Relaxed surfaces of Nb2Ni5 (Ibam)

Miller indices refer to the conventional cell with roughly a = 6.5 Å, b = 11.1 Å, c = 5.1 Å. A slab's termination, or an adsorbate's site, needn't be the most stable one. Unless it was free, the lattice is the bulk crystal's, which may come from another functional.

A (110) slab (16 Nb and 40 Ni atoms), relaxed in RPBE:
56
Lattice="5.1142 0 0 0 12.8784 0 0 0 25.9706" pbc="T T F"
Ni 1.278 0.147 7.617
Ni 3.837 0.147 7.617
Ni 0 2.191 8.151
Ni 2.557 8.595 8.325
Ni 1.265 10.679 8.535
Ni 3.849 10.679 8.535
Ni 1.259 4.304 8.667
Ni 3.855 4.304 8.667
Nb 2.557 2.031 8.841
Nb 0 8.414 8.827
Ni 0 6.088 9.7
Nb 2.557 6.477 9.724
Ni 2.557 12.439 9.66
Nb 0 0.13 9.776
Nb 0 3.24 10.623
Nb 2.557 9.703 10.593
Ni 0 10.036 10.67
Ni 2.557 3.654 10.766
Ni 1.277 11.832 11.736
Ni 3.837 11.832 11.736
Nb 2.557 1.238 11.804
Ni 1.281 5.444 11.802
Ni 3.833 5.444 11.802
Nb 0 7.715 11.781
Ni 2.557 7.586 12.08
Ni 0 1.118 12.169
Ni 1.265 3.251 12.982
Ni 3.849 3.251 12.982
Ni 1.292 9.693 12.988
Ni 3.822 9.693 12.988
Ni 2.557 11.826 13.802
Ni 0 5.358 13.89
Ni 1.28 1.112 14.234
Ni 3.835 1.112 14.234
Nb 2.557 5.229 14.19
Ni 1.276 7.5 14.169
Ni 3.838 7.5 14.169
Nb 0 11.706 14.166
Ni 0 9.29 15.204
Ni 2.557 2.908 15.3
Nb 2.557 9.704 15.348
Nb 0 3.241 15.378
Nb 0 6.467 16.247
Nb 2.557 12.814 16.194
Ni 0 0.505 16.311
Ni 2.557 6.856 16.27
Nb 2.557 4.53 17.143
Nb 0 10.913 17.129
Ni 1.298 8.64 17.304
Ni 3.816 8.64 17.304
Ni 1.292 2.265 17.436
Ni 3.822 2.265 17.436
Ni 0 4.349 17.646
Ni 2.557 10.753 17.82
Ni 1.28 12.797 18.354
Ni 3.835 12.797 18.354

A (110) slab with H added as an adsorbate (1 H, 32 Nb and 80 Ni atoms), relaxed in RPBE with the first 60 atoms held:
113
Lattice="10.2284 0 0 0 12.8784 0 0 0 25.9706" pbc="T T F"
Ni 1.278 0.147 6.367
Ni 3.837 0.147 6.367
Ni 6.392 0.147 6.367
Ni 8.951 0.147 6.367
Ni 0 2.191 6.901
Ni 5.114 2.191 6.901
Ni 2.557 8.595 7.075
Ni 7.671 8.595 7.075
Ni 1.265 10.679 7.285
Ni 3.849 10.679 7.285
Ni 6.379 10.679 7.285
Ni 8.963 10.679 7.285
Ni 1.259 4.304 7.417
Ni 3.855 4.304 7.417
Ni 6.373 4.304 7.417
Ni 8.97 4.304 7.417
Nb 2.557 2.031 7.591
Nb 7.671 2.031 7.591
Nb 0 8.414 7.577
Nb 5.114 8.414 7.577
Ni 2.557 12.439 8.41
Ni 7.671 12.439 8.41
Nb 0 0.13 8.526
Nb 5.114 0.13 8.526
Ni 0 6.088 8.45
Ni 5.114 6.088 8.45
Nb 2.557 6.477 8.474
Nb 7.671 6.477 8.474
Nb 2.557 9.703 9.343
Nb 7.671 9.703 9.343
Nb 0 3.24 9.373
Nb 5.114 3.24 9.373
Ni 0 10.036 9.42
Ni 5.114 10.036 9.42
Ni 2.557 3.654 9.516
Ni 7.671 3.654 9.516
Nb 0 7.715 10.531
Nb 5.114 7.715 10.531
Ni 1.277 11.832 10.486
Ni 3.837 11.832 10.486
Ni 6.392 11.832 10.486
Ni 8.951 11.832 10.486
Nb 2.557 1.238 10.554
Nb 7.671 1.238 10.554
Ni 1.281 5.444 10.552
Ni 3.833 5.444 10.552
Ni 6.395 5.444 10.552
Ni 8.948 5.444 10.552
Ni 2.557 7.586 10.83
Ni 7.671 7.586 10.83
Ni 0 1.118 10.919
Ni 5.114 1.118 10.919
Ni 1.265 3.251 11.732
Ni 3.849 3.251 11.732
Ni 6.379 3.251 11.732
Ni 8.964 3.251 11.732
Ni 1.292 9.693 11.738
Ni 3.822 9.693 11.738
Ni 6.407 9.693 11.738
Ni 8.936 9.693 11.738
Ni 0.002 5.356 12.649
Ni 5.116 5.354 12.641
Ni 2.556 11.827 12.551
Ni 7.67 11.823 12.551
Nb 7.677 5.231 12.941
Ni 1.277 7.499 12.919
Ni 3.846 7.5 12.911
Ni 6.397 7.5 12.922
Ni 8.954 7.498 12.917
Nb 0.001 11.702 12.917
Nb 5.113 11.704 12.913
Ni 1.28 1.112 12.985
Ni 3.832 1.111 12.982
Ni 6.393 1.108 12.98
Ni 8.945 1.106 12.978
Nb 2.553 5.231 12.951
Ni 7.671 2.899 14.045
Ni 0.002 9.281 13.958
Ni 5.116 9.291 13.95
Ni 2.559 2.91 14.054
Nb 5.113 3.238 14.13
Nb 10.223 3.222 14.121
Nb 2.559 9.711 14.096
Nb 7.675 9.706 14.094
Nb 2.556 12.814 14.944
Nb 7.664 12.815 14.942
Nb 0.032 6.447 15.012
Nb 5.129 6.455 14.987
Ni 7.687 6.842 15.025
Ni 2.588 6.874 15.007
Ni 5.112 0.502 15.059
Ni 10.218 0.499 15.057
Nb 2.537 4.545 15.916
Nb 7.652 4.512 15.89
Nb 5.115 10.91 15.879
Nb 10.227 10.913 15.878
Ni 6.419 8.632 16.045
Ni 8.935 8.635 16.048
Ni 1.306 8.646 16.054
Ni 3.828 8.655 16.055
Ni 1.298 2.249 16.169
Ni 3.817 2.263 16.18
Ni 6.41 2.258 16.185
Ni 8.971 2.294 16.203
Ni 5.101 4.345 16.398
Ni 10.217 4.342 16.465
Ni 7.671 10.748 16.566
Ni 2.558 10.754 16.573
H 0.935 5.654 16.762
Ni 1.271 12.791 17.101
Ni 3.831 12.798 17.102
Ni 6.385 12.791 17.105
Ni 8.936 12.805 17.092

A (110) slab with H added as an adsorbate (1 H, 32 Nb and 80 Ni atoms), relaxed in RPBE with the first 60 atoms held:
113
Lattice="10.2284 0 0 0 12.8784 0 0 0 25.9706" pbc="T T F"
Ni 1.278 0.147 6.367
Ni 3.837 0.147 6.367
Ni 6.392 0.147 6.367
Ni 8.951 0.147 6.367
Ni 0 2.191 6.901
Ni 5.114 2.191 6.901
Ni 2.557 8.595 7.075
Ni 7.671 8.595 7.075
Ni 1.265 10.679 7.285
Ni 3.849 10.679 7.285
Ni 6.379 10.679 7.285
Ni 8.963 10.679 7.285
Ni 1.259 4.304 7.417
Ni 3.855 4.304 7.417
Ni 6.373 4.304 7.417
Ni 8.97 4.304 7.417
Nb 2.557 2.031 7.591
Nb 7.671 2.031 7.591
Nb 0 8.414 7.577
Nb 5.114 8.414 7.577
Ni 2.557 12.439 8.41
Ni 7.671 12.439 8.41
Nb 0 0.13 8.526
Nb 5.114 0.13 8.526
Ni 0 6.088 8.45
Ni 5.114 6.088 8.45
Nb 2.557 6.477 8.474
Nb 7.671 6.477 8.474
Nb 2.557 9.703 9.343
Nb 7.671 9.703 9.343
Nb 0 3.24 9.373
Nb 5.114 3.24 9.373
Ni 0 10.036 9.42
Ni 5.114 10.036 9.42
Ni 2.557 3.654 9.516
Ni 7.671 3.654 9.516
Nb 0 7.715 10.531
Nb 5.114 7.715 10.531
Ni 1.277 11.832 10.486
Ni 3.837 11.832 10.486
Ni 6.392 11.832 10.486
Ni 8.951 11.832 10.486
Nb 2.557 1.238 10.554
Nb 7.671 1.238 10.554
Ni 1.281 5.444 10.552
Ni 3.833 5.444 10.552
Ni 6.395 5.444 10.552
Ni 8.948 5.444 10.552
Ni 2.557 7.586 10.83
Ni 7.671 7.586 10.83
Ni 0 1.118 10.919
Ni 5.114 1.118 10.919
Ni 1.265 3.251 11.732
Ni 3.849 3.251 11.732
Ni 6.379 3.251 11.732
Ni 8.964 3.251 11.732
Ni 1.292 9.693 11.738
Ni 3.822 9.693 11.738
Ni 6.407 9.693 11.738
Ni 8.936 9.693 11.738
Ni 0 5.353 12.642
Ni 5.114 5.355 12.641
Ni 2.555 11.815 12.555
Ni 7.674 11.815 12.555
Nb 2.556 5.228 12.942
Nb 7.673 5.228 12.942
Ni 1.271 7.5 12.914
Ni 3.838 7.499 12.913
Ni 6.39 7.499 12.913
Ni 8.958 7.5 12.914
Nb 0 11.695 12.933
Nb 5.114 11.707 12.914
Ni 1.279 1.106 12.981
Ni 3.833 1.11 12.982
Ni 6.396 1.11 12.982
Ni 8.95 1.106 12.981
Ni 0 9.288 13.967
Ni 5.114 9.294 13.95
Ni 2.556 2.906 14.052
Ni 7.672 2.906 14.052
Nb 0 3.238 14.128
Nb 5.114 3.236 14.127
Nb 2.557 9.683 14.105
Nb 7.671 9.683 14.105
Nb 2.555 12.803 14.939
Nb 7.673 12.803 14.939
Nb 0 6.473 15
Nb 5.114 6.48 14.991
Ni 2.552 6.869 15.015
Ni 7.677 6.869 15.015
Ni 0 0.503 15.06
Ni 5.114 0.506 15.057
Nb 2.559 4.542 15.888
Nb 7.67 4.542 15.888
Nb 0 10.88 15.924
Nb 5.114 10.914 15.879
Ni 1.306 8.593 16.14
Ni 3.821 8.64 16.06
Ni 6.408 8.64 16.06
Ni 8.923 8.593 16.14
Ni 1.293 2.265 16.185
Ni 3.822 2.269 16.183
Ni 6.407 2.269 16.183
Ni 8.936 2.265 16.185
Ni 0 4.348 16.394
Ni 5.114 4.356 16.387
Ni 2.574 10.756 16.576
Ni 7.654 10.756 16.576
H 0 9.172 17.072
Ni 1.279 12.795 17.094
Ni 3.836 12.806 17.099
Ni 6.393 12.806 17.099
Ni 8.949 12.795 17.094

A (110) slab with H added as an adsorbate (1 H, 32 Nb and 80 Ni atoms), relaxed in RPBE with the first 60 atoms held:
113
Lattice="10.2284 0 0 0 12.8784 0 0 0 25.9706" pbc="T T F"
Ni 1.278 0.147 6.367
Ni 3.837 0.147 6.367
Ni 6.392 0.147 6.367
Ni 8.951 0.147 6.367
Ni 0 2.191 6.901
Ni 5.114 2.191 6.901
Ni 2.557 8.595 7.075
Ni 7.671 8.595 7.075
Ni 1.265 10.679 7.285
Ni 3.849 10.679 7.285
Ni 6.379 10.679 7.285
Ni 8.963 10.679 7.285
Ni 1.259 4.304 7.417
Ni 3.855 4.304 7.417
Ni 6.373 4.304 7.417
Ni 8.97 4.304 7.417
Nb 2.557 2.031 7.591
Nb 7.671 2.031 7.591
Nb 0 8.414 7.577
Nb 5.114 8.414 7.577
Ni 2.557 12.439 8.41
Ni 7.671 12.439 8.41
Nb 0 0.13 8.526
Nb 5.114 0.13 8.526
Ni 0 6.088 8.45
Ni 5.114 6.088 8.45
Nb 2.557 6.477 8.474
Nb 7.671 6.477 8.474
Nb 2.557 9.703 9.343
Nb 7.671 9.703 9.343
Nb 0 3.24 9.373
Nb 5.114 3.24 9.373
Ni 0 10.036 9.42
Ni 5.114 10.036 9.42
Ni 2.557 3.654 9.516
Ni 7.671 3.654 9.516
Nb 0 7.715 10.531
Nb 5.114 7.715 10.531
Ni 1.277 11.832 10.486
Ni 3.837 11.832 10.486
Ni 6.392 11.832 10.486
Ni 8.951 11.832 10.486
Nb 2.557 1.238 10.554
Nb 7.671 1.238 10.554
Ni 1.281 5.444 10.552
Ni 3.833 5.444 10.552
Ni 6.395 5.444 10.552
Ni 8.948 5.444 10.552
Ni 2.557 7.586 10.83
Ni 7.671 7.586 10.83
Ni 0 1.118 10.919
Ni 5.114 1.118 10.919
Ni 1.265 3.251 11.732
Ni 3.849 3.251 11.732
Ni 6.379 3.251 11.732
Ni 8.964 3.251 11.732
Ni 1.292 9.693 11.738
Ni 3.822 9.693 11.738
Ni 6.407 9.693 11.738
Ni 8.936 9.693 11.738
Ni 0.001 5.352 12.642
Ni 5.109 5.355 12.643
Ni 2.56 11.825 12.555
Ni 7.674 11.825 12.551
Nb 7.671 5.234 12.931
Ni 1.279 7.495 12.92
Ni 3.834 7.499 12.921
Ni 6.387 7.501 12.912
Ni 8.955 7.502 12.913
Nb 0.001 11.703 12.921
Nb 5.115 11.706 12.912
Ni 1.286 1.112 12.974
Ni 3.833 1.115 12.986
Ni 6.399 1.107 12.982
Ni 8.957 1.113 12.988
Nb 2.55 5.222 12.951
Ni 7.665 2.911 14.036
Ni 0.003 9.286 13.952
Ni 5.118 9.292 13.951
Ni 2.542 2.897 14.09
Nb 5.11 3.234 14.123
Nb 10.222 3.24 14.136
Nb 2.559 9.707 14.093
Nb 7.676 9.704 14.097
Nb 7.696 12.817 14.942
Nb 5.117 6.476 14.991
Nb 10.214 6.456 14.99
Ni 2.556 6.834 15.031
Ni 7.672 6.87 15.011
Nb 2.558 12.828 14.952
Ni 0.034 0.518 15.074
Ni 5.123 0.488 15.058
Nb 2.592 4.515 15.93
Nb 7.714 4.539 15.872
Nb 0.01 10.917 15.872
Nb 5.124 10.91 15.879
Ni 1.303 8.631 16.044
Ni 3.819 8.63 16.043
Ni 6.417 8.645 16.057
Ni 8.934 8.645 16.053
Ni 3.85 2.246 16.19
Ni 8.899 2.227 16.157
Ni 6.404 2.274 16.172
Ni 1.284 2.245 16.272
Ni 10.218 4.339 16.443
Ni 5.122 4.355 16.385
Ni 2.571 10.741 16.562
Ni 7.681 10.757 16.568
Ni 1.287 12.758 17.123
Ni 3.844 12.788 17.106
Ni 6.41 12.803 17.096
Ni 8.966 12.791 17.112
H 1.373 3.605 17.285

A (110) slab with S added as an adsorbate (32 Nb, 80 Ni and 1 S atoms), relaxed in RPBE with the first 60 atoms held:
113
Lattice="10.2284 0 0 0 12.8784 0 0 0 25.9706" pbc="T T F"
Ni 1.278 0.147 6.367
Ni 3.837 0.147 6.367
Ni 6.392 0.147 6.367
Ni 8.951 0.147 6.367
Ni 0 2.191 6.901
Ni 5.114 2.191 6.901
Ni 2.557 8.595 7.075
Ni 7.671 8.595 7.075
Ni 1.265 10.679 7.285
Ni 3.849 10.679 7.285
Ni 6.379 10.679 7.285
Ni 8.963 10.679 7.285
Ni 1.259 4.304 7.417
Ni 3.855 4.304 7.417
Ni 6.373 4.304 7.417
Ni 8.97 4.304 7.417
Nb 2.557 2.031 7.591
Nb 7.671 2.031 7.591
Nb 0 8.414 7.577
Nb 5.114 8.414 7.577
Ni 2.557 12.439 8.41
Ni 7.671 12.439 8.41
Nb 0 0.13 8.526
Nb 5.114 0.13 8.526
Ni 0 6.088 8.45
Ni 5.114 6.088 8.45
Nb 2.557 6.477 8.474
Nb 7.671 6.477 8.474
Nb 2.557 9.703 9.343
Nb 7.671 9.703 9.343
Nb 0 3.24 9.373
Nb 5.114 3.24 9.373
Ni 0 10.036 9.42
Ni 5.114 10.036 9.42
Ni 2.557 3.654 9.516
Ni 7.671 3.654 9.516
Nb 0 7.715 10.531
Nb 5.114 7.715 10.531
Ni 1.277 11.832 10.486
Ni 3.837 11.832 10.486
Ni 6.392 11.832 10.486
Ni 8.951 11.832 10.486
Nb 2.557 1.238 10.554
Nb 7.671 1.238 10.554
Ni 1.281 5.444 10.552
Ni 3.833 5.444 10.552
Ni 6.395 5.444 10.552
Ni 8.948 5.444 10.552
Ni 2.557 7.586 10.83
Ni 7.671 7.586 10.83
Ni 0 1.118 10.919
Ni 5.114 1.118 10.919
Ni 1.265 3.251 11.732
Ni 3.849 3.251 11.732
Ni 6.379 3.251 11.732
Ni 8.964 3.251 11.732
Ni 1.292 9.693 11.738
Ni 3.822 9.693 11.738
Ni 6.407 9.693 11.738
Ni 8.936 9.693 11.738
Ni 0 5.355 12.648
Ni 5.114 5.352 12.639
Ni 2.556 11.826 12.557
Ni 7.673 11.826 12.557
Nb 2.56 5.227 12.945
Nb 7.669 5.227 12.945
Ni 1.275 7.502 12.919
Ni 3.839 7.5 12.915
Ni 6.39 7.5 12.915
Ni 8.953 7.502 12.919
Nb 0 11.709 12.914
Nb 5.114 11.707 12.919
Ni 1.279 1.113 12.98
Ni 3.833 1.113 12.974
Ni 6.396 1.113 12.974
Ni 8.949 1.113 12.98
Ni 5.114 9.295 13.949
Ni 0 9.307 13.953
Ni 2.539 2.882 14.089
Ni 7.69 2.882 14.089
Nb 0 3.249 14.118
Nb 5.114 3.237 14.137
Nb 2.561 9.709 14.092
Nb 7.667 9.709 14.092
Nb 2.567 12.841 14.948
Nb 7.661 12.841 14.948
Ni 0 0.469 15.035
Nb 0 6.473 15.005
Nb 5.114 6.466 14.984
Ni 2.559 6.856 15.018
Ni 7.669 6.856 15.018
Ni 5.114 0.513 15.059
Nb 2.571 4.551 15.889
Nb 7.658 4.551 15.889
Nb 0 10.909 15.898
Nb 5.114 10.926 15.882
Ni 1.303 8.637 16.042
Ni 3.815 8.646 16.045
Ni 6.414 8.646 16.045
Ni 8.925 8.637 16.042
Ni 1.319 2.251 16.235
Ni 3.836 2.273 16.203
Ni 6.392 2.273 16.203
Ni 8.91 2.251 16.235
Ni 0 4.38 16.403
Ni 5.114 4.364 16.396
Ni 2.546 10.75 16.556
Ni 7.683 10.75 16.556
Ni 3.828 12.797 17.1
Ni 6.4 12.797 17.1
Ni 1.295 12.767 17.185
Ni 8.933 12.767 17.185
S 0 1.548 17.912

A (110) slab with S added as an adsorbate (32 Nb, 80 Ni and 1 S atoms), relaxed in RPBE with the first 60 atoms held:
113
Lattice="10.2284 0 0 0 12.8784 0 0 0 25.9706" pbc="T T F"
Ni 1.278 0.147 6.367
Ni 3.837 0.147 6.367
Ni 6.392 0.147 6.367
Ni 8.951 0.147 6.367
Ni 0 2.191 6.901
Ni 5.114 2.191 6.901
Ni 2.557 8.595 7.075
Ni 7.671 8.595 7.075
Ni 1.265 10.679 7.285
Ni 3.849 10.679 7.285
Ni 6.379 10.679 7.285
Ni 8.963 10.679 7.285
Ni 1.259 4.304 7.417
Ni 3.855 4.304 7.417
Ni 6.373 4.304 7.417
Ni 8.97 4.304 7.417
Nb 2.557 2.031 7.591
Nb 7.671 2.031 7.591
Nb 0 8.414 7.577
Nb 5.114 8.414 7.577
Ni 2.557 12.439 8.41
Ni 7.671 12.439 8.41
Nb 0 0.13 8.526
Nb 5.114 0.13 8.526
Ni 0 6.088 8.45
Ni 5.114 6.088 8.45
Nb 2.557 6.477 8.474
Nb 7.671 6.477 8.474
Nb 2.557 9.703 9.343
Nb 7.671 9.703 9.343
Nb 0 3.24 9.373
Nb 5.114 3.24 9.373
Ni 0 10.036 9.42
Ni 5.114 10.036 9.42
Ni 2.557 3.654 9.516
Ni 7.671 3.654 9.516
Nb 0 7.715 10.531
Nb 5.114 7.715 10.531
Ni 1.277 11.832 10.486
Ni 3.837 11.832 10.486
Ni 6.392 11.832 10.486
Ni 8.951 11.832 10.486
Nb 2.557 1.238 10.554
Nb 7.671 1.238 10.554
Ni 1.281 5.444 10.552
Ni 3.833 5.444 10.552
Ni 6.395 5.444 10.552
Ni 8.948 5.444 10.552
Ni 2.557 7.586 10.83
Ni 7.671 7.586 10.83
Ni 0 1.118 10.919
Ni 5.114 1.118 10.919
Ni 1.265 3.251 11.732
Ni 3.849 3.251 11.732
Ni 6.379 3.251 11.732
Ni 8.964 3.251 11.732
Ni 1.292 9.693 11.738
Ni 3.822 9.693 11.738
Ni 6.407 9.693 11.738
Ni 8.936 9.693 11.738
Ni 0.004 5.349 12.625
Ni 5.109 5.353 12.636
Ni 2.555 11.816 12.56
Ni 7.674 11.825 12.551
Nb 7.676 5.233 12.938
Ni 1.273 7.493 12.926
Ni 3.817 7.513 12.942
Ni 6.376 7.504 12.908
Ni 8.936 7.509 12.889
Nb 0 11.695 12.936
Nb 5.116 11.701 12.913
Ni 1.28 1.104 12.971
Ni 3.839 1.098 12.972
Ni 6.4 1.107 12.974
Ni 8.959 1.106 12.972
Nb 2.559 5.22 12.97
Ni 2.572 2.867 14.047
Ni 7.693 2.886 14.04
Ni 0.004 9.254 14.002
Ni 5.11 9.295 13.961
Nb 5.129 3.233 14.131
Nb 0.017 3.262 14.147
Nb 2.541 9.706 14.117
Nb 7.673 9.714 14.106
Nb 10.135 6.467 14.949
Nb 2.552 12.832 14.946
Nb 7.678 12.829 14.942
Nb 5.123 6.453 14.961
Ni 2.594 6.913 15.037
Ni 7.644 6.902 15.01
Ni 5.123 0.508 15.053
Ni 10.227 0.539 15.063
Nb 2.655 4.492 15.912
Nb 7.722 4.532 15.854
Nb 5.117 10.927 15.878
Nb 10.22 10.938 15.891
Ni 1.242 8.642 16.149
Ni 3.838 8.716 16.103
Ni 6.393 8.653 16.073
Ni 8.887 8.678 16.076
Ni 3.861 2.242 16.211
Ni 1.317 2.293 16.196
Ni 6.459 2.261 16.178
Ni 9.012 2.342 16.227
Ni 5.171 4.337 16.395
Ni 0.036 4.421 16.529
Ni 2.531 10.754 16.582
Ni 7.656 10.782 16.581
S 1.364 6.392 16.999
Ni 1.272 12.817 17.102
Ni 3.825 12.782 17.102
Ni 6.375 12.816 17.107
Ni 8.933 12.838 17.096

A (110) slab with S added as an adsorbate (32 Nb, 80 Ni and 1 S atoms), relaxed in RPBE with the first 60 atoms held:
113
Lattice="10.2284 0 0 0 12.8784 0 0 0 25.9706" pbc="T T F"
Ni 1.278 0.147 6.367
Ni 3.837 0.147 6.367
Ni 6.392 0.147 6.367
Ni 8.951 0.147 6.367
Ni 0 2.191 6.901
Ni 5.114 2.191 6.901
Ni 2.557 8.595 7.075
Ni 7.671 8.595 7.075
Ni 1.265 10.679 7.285
Ni 3.849 10.679 7.285
Ni 6.379 10.679 7.285
Ni 8.963 10.679 7.285
Ni 1.259 4.304 7.417
Ni 3.855 4.304 7.417
Ni 6.373 4.304 7.417
Ni 8.97 4.304 7.417
Nb 2.557 2.031 7.591
Nb 7.671 2.031 7.591
Nb 0 8.414 7.577
Nb 5.114 8.414 7.577
Ni 2.557 12.439 8.41
Ni 7.671 12.439 8.41
Nb 0 0.13 8.526
Nb 5.114 0.13 8.526
Ni 0 6.088 8.45
Ni 5.114 6.088 8.45
Nb 2.557 6.477 8.474
Nb 7.671 6.477 8.474
Nb 2.557 9.703 9.343
Nb 7.671 9.703 9.343
Nb 0 3.24 9.373
Nb 5.114 3.24 9.373
Ni 0 10.036 9.42
Ni 5.114 10.036 9.42
Ni 2.557 3.654 9.516
Ni 7.671 3.654 9.516
Nb 0 7.715 10.531
Nb 5.114 7.715 10.531
Ni 1.277 11.832 10.486
Ni 3.837 11.832 10.486
Ni 6.392 11.832 10.486
Ni 8.951 11.832 10.486
Nb 2.557 1.238 10.554
Nb 7.671 1.238 10.554
Ni 1.281 5.444 10.552
Ni 3.833 5.444 10.552
Ni 6.395 5.444 10.552
Ni 8.948 5.444 10.552
Ni 2.557 7.586 10.83
Ni 7.671 7.586 10.83
Ni 0 1.118 10.919
Ni 5.114 1.118 10.919
Ni 1.265 3.251 11.732
Ni 3.849 3.251 11.732
Ni 6.379 3.251 11.732
Ni 8.964 3.251 11.732
Ni 1.292 9.693 11.738
Ni 3.822 9.693 11.738
Ni 6.407 9.693 11.738
Ni 8.936 9.693 11.738
Ni 0.001 5.347 12.639
Ni 5.105 5.35 12.646
Ni 2.561 11.822 12.558
Ni 7.675 11.822 12.554
Nb 7.671 5.234 12.924
Ni 1.277 7.493 12.91
Ni 3.834 7.496 12.914
Ni 6.386 7.499 12.907
Ni 8.956 7.502 12.912
Nb 0.003 11.703 12.922
Nb 5.116 11.706 12.907
Ni 1.292 1.109 12.968
Ni 3.83 1.116 12.984
Ni 6.396 1.103 12.98
Ni 8.955 1.111 12.984
Nb 2.545 5.218 12.961
Ni 7.664 2.911 14.024
Ni 0.006 9.282 13.956
Ni 5.116 9.291 13.951
Ni 2.533 2.894 14.107
Nb 5.102 3.225 14.124
Nb 2.559 9.704 14.092
Nb 7.677 9.699 14.095
Nb 10.218 3.249 14.157
Nb 7.696 12.818 14.947
Nb 10.219 6.429 14.98
Nb 5.118 6.48 14.983
Ni 2.552 6.858 15.014
Ni 7.673 6.872 15.003
Nb 2.558 12.836 14.956
Ni 0.037 0.49 15.06
Ni 5.119 0.478 15.056
Nb 7.716 4.536 15.861
Nb 0.01 10.911 15.877
Nb 5.124 10.909 15.88
Nb 2.644 4.562 16.001
Ni 3.821 8.63 16.049
Ni 8.871 2.186 16.131
Ni 1.301 8.636 16.056
Ni 6.418 8.641 16.057
Ni 8.935 8.637 16.054
Ni 3.863 2.234 16.195
Ni 6.406 2.27 16.162
Ni 1.273 2.207 16.269
Ni 5.143 4.359 16.386
Ni 10.168 4.361 16.476
Ni 2.575 10.727 16.562
Ni 7.676 10.745 16.567
Ni 1.288 12.731 17.126
Ni 3.849 12.763 17.11
Ni 6.412 12.802 17.097
Ni 8.964 12.765 17.117
S 1.52 3.7 17.916

A (130) slab (12 Nb and 30 Ni atoms), relaxed in RPBE:
42
Lattice="5.1142 0 0 2.5571 11.1908 0 0 0 23.6529" pbc="T T F"
Ni 1.304 4.411 7.492
Ni 3.81 4.411 7.492
Ni 2.557 6.529 7.725
Nb 5.114 6.798 7.681
Ni 2.557 2.342 8.223
Nb 2.557 9.047 8.517
Ni 1.314 0.182 8.647
Ni 3.8 0.182 8.647
Ni 5.114 9.139 8.63
Nb 5.114 2.503 8.776
Ni 5.114 5.034 9.584
Nb 2.557 4.637 9.673
Ni 3.846 7.214 9.813
Ni 6.383 7.214 9.813
Nb 2.557 1.156 10.646
Ni 3.843 9.816 10.682
Ni 6.385 9.816 10.682
Ni 5.114 0.78 10.784
Nb 5.114 3.313 11.605
Ni 3.835 5.652 11.826
Ni 6.394 5.652 11.826
Ni 2.557 7.913 11.774
Ni 2.557 3.391 11.879
Nb 5.114 7.991 12.048
Ni 5.114 10.524 12.869
Ni 1.271 1.488 12.971
Ni 3.843 1.488 12.971
Nb 2.557 10.148 13.007
Ni 1.268 4.09 13.84
Ni 3.846 4.09 13.84
Nb 2.557 6.667 13.98
Ni 5.114 6.27 14.069
Nb 5.114 8.801 14.877
Ni 5.114 2.165 15.023
Ni 3.8 11.121 15.006
Ni 6.428 11.121 15.006
Nb 2.557 2.257 15.136
Ni 2.557 8.962 15.429
Ni 2.557 4.775 15.928
Nb 5.114 4.506 15.972
Ni 3.81 6.893 16.161
Ni 6.418 6.893 16.161

A (130) slab with H added as an adsorbate (1 H, 24 Nb and 60 Ni atoms), relaxed in RPBE with the first 46 atoms held:
85
Lattice="10.2284 0 0 2.5571 11.1908 0 0 0 23.6529" pbc="T T F"
Ni 1.304 4.411 6.242
Ni 3.81 4.411 6.242
Ni 6.418 4.411 6.242
Ni 8.925 4.411 6.242
Nb 5.114 6.798 6.431
Nb 10.228 6.798 6.431
Ni 2.557 6.529 6.475
Ni 7.671 6.529 6.475
Ni 2.557 2.342 6.973
Ni 7.671 2.342 6.973
Nb 2.557 9.047 7.267
Nb 7.671 9.047 7.267
Ni 1.314 0.182 7.397
Ni 3.8 0.182 7.397
Ni 6.428 0.182 7.397
Ni 8.915 0.182 7.397
Ni 5.114 9.139 7.38
Ni 10.228 9.139 7.38
Nb 5.114 2.503 7.526
Nb 10.228 2.503 7.526
Ni 5.114 5.034 8.334
Ni 10.228 5.034 8.334
Nb 2.557 4.637 8.423
Nb 7.671 4.637 8.423
Ni 3.846 7.214 8.563
Ni 6.383 7.214 8.563
Ni 8.96 7.214 8.563
Ni 11.497 7.214 8.563
Nb 2.557 1.156 9.396
Nb 7.671 1.156 9.396
Ni 3.843 9.816 9.432
Ni 6.385 9.816 9.432
Ni 8.957 9.816 9.432
Ni 11.5 9.816 9.432
Ni 5.114 0.78 9.534
Ni 10.228 0.78 9.534
Nb 5.114 3.313 10.355
Nb 10.228 3.313 10.355
Ni 2.557 7.913 10.524
Ni 7.671 7.913 10.524
Ni 3.835 5.652 10.576
Ni 6.394 5.652 10.576
Ni 8.949 5.652 10.576
Ni 11.508 5.652 10.576
Nb 5.114 7.991 10.798
Nb 10.228 7.991 10.798
Ni 2.559 3.392 10.633
Ni 7.671 3.392 10.631
Ni 5.115 10.527 11.616
Ni 10.222 10.526 11.615
Ni 1.272 1.489 11.72
Ni 3.841 1.495 11.724
Ni 6.381 1.493 11.724
Ni 8.953 1.485 11.712
Nb 2.554 10.144 11.755
Nb 7.669 10.15 11.759
Ni 1.272 4.094 12.591
Ni 3.837 4.086 12.611
Ni 6.381 4.085 12.593
Ni 8.964 4.082 12.594
Nb 2.562 6.636 12.74
Nb 7.678 6.663 12.732
Ni 5.129 6.274 12.799
Ni 10.221 6.263 12.806
Nb 5.12 8.81 13.625
Nb 10.235 8.792 13.621
Ni 11.537 11.111 13.748
Ni 10.2 2.14 13.75
Ni 5.108 2.168 13.781
Ni 3.799 11.122 13.751
Ni 6.422 11.131 13.759
Ni 8.911 11.123 13.754
Nb 2.521 2.241 13.927
Nb 7.665 2.262 13.887
Ni 2.563 8.961 14.164
Ni 7.675 8.96 14.174
Nb 5.128 4.539 14.723
Nb 10.271 4.494 14.735
Ni 2.586 4.746 14.736
Ni 7.684 4.771 14.681
Ni 3.819 6.884 14.886
Ni 6.428 6.892 14.906
Ni 8.932 6.884 14.909
Ni 11.529 6.89 14.897
H 1.804 3.505 15.493
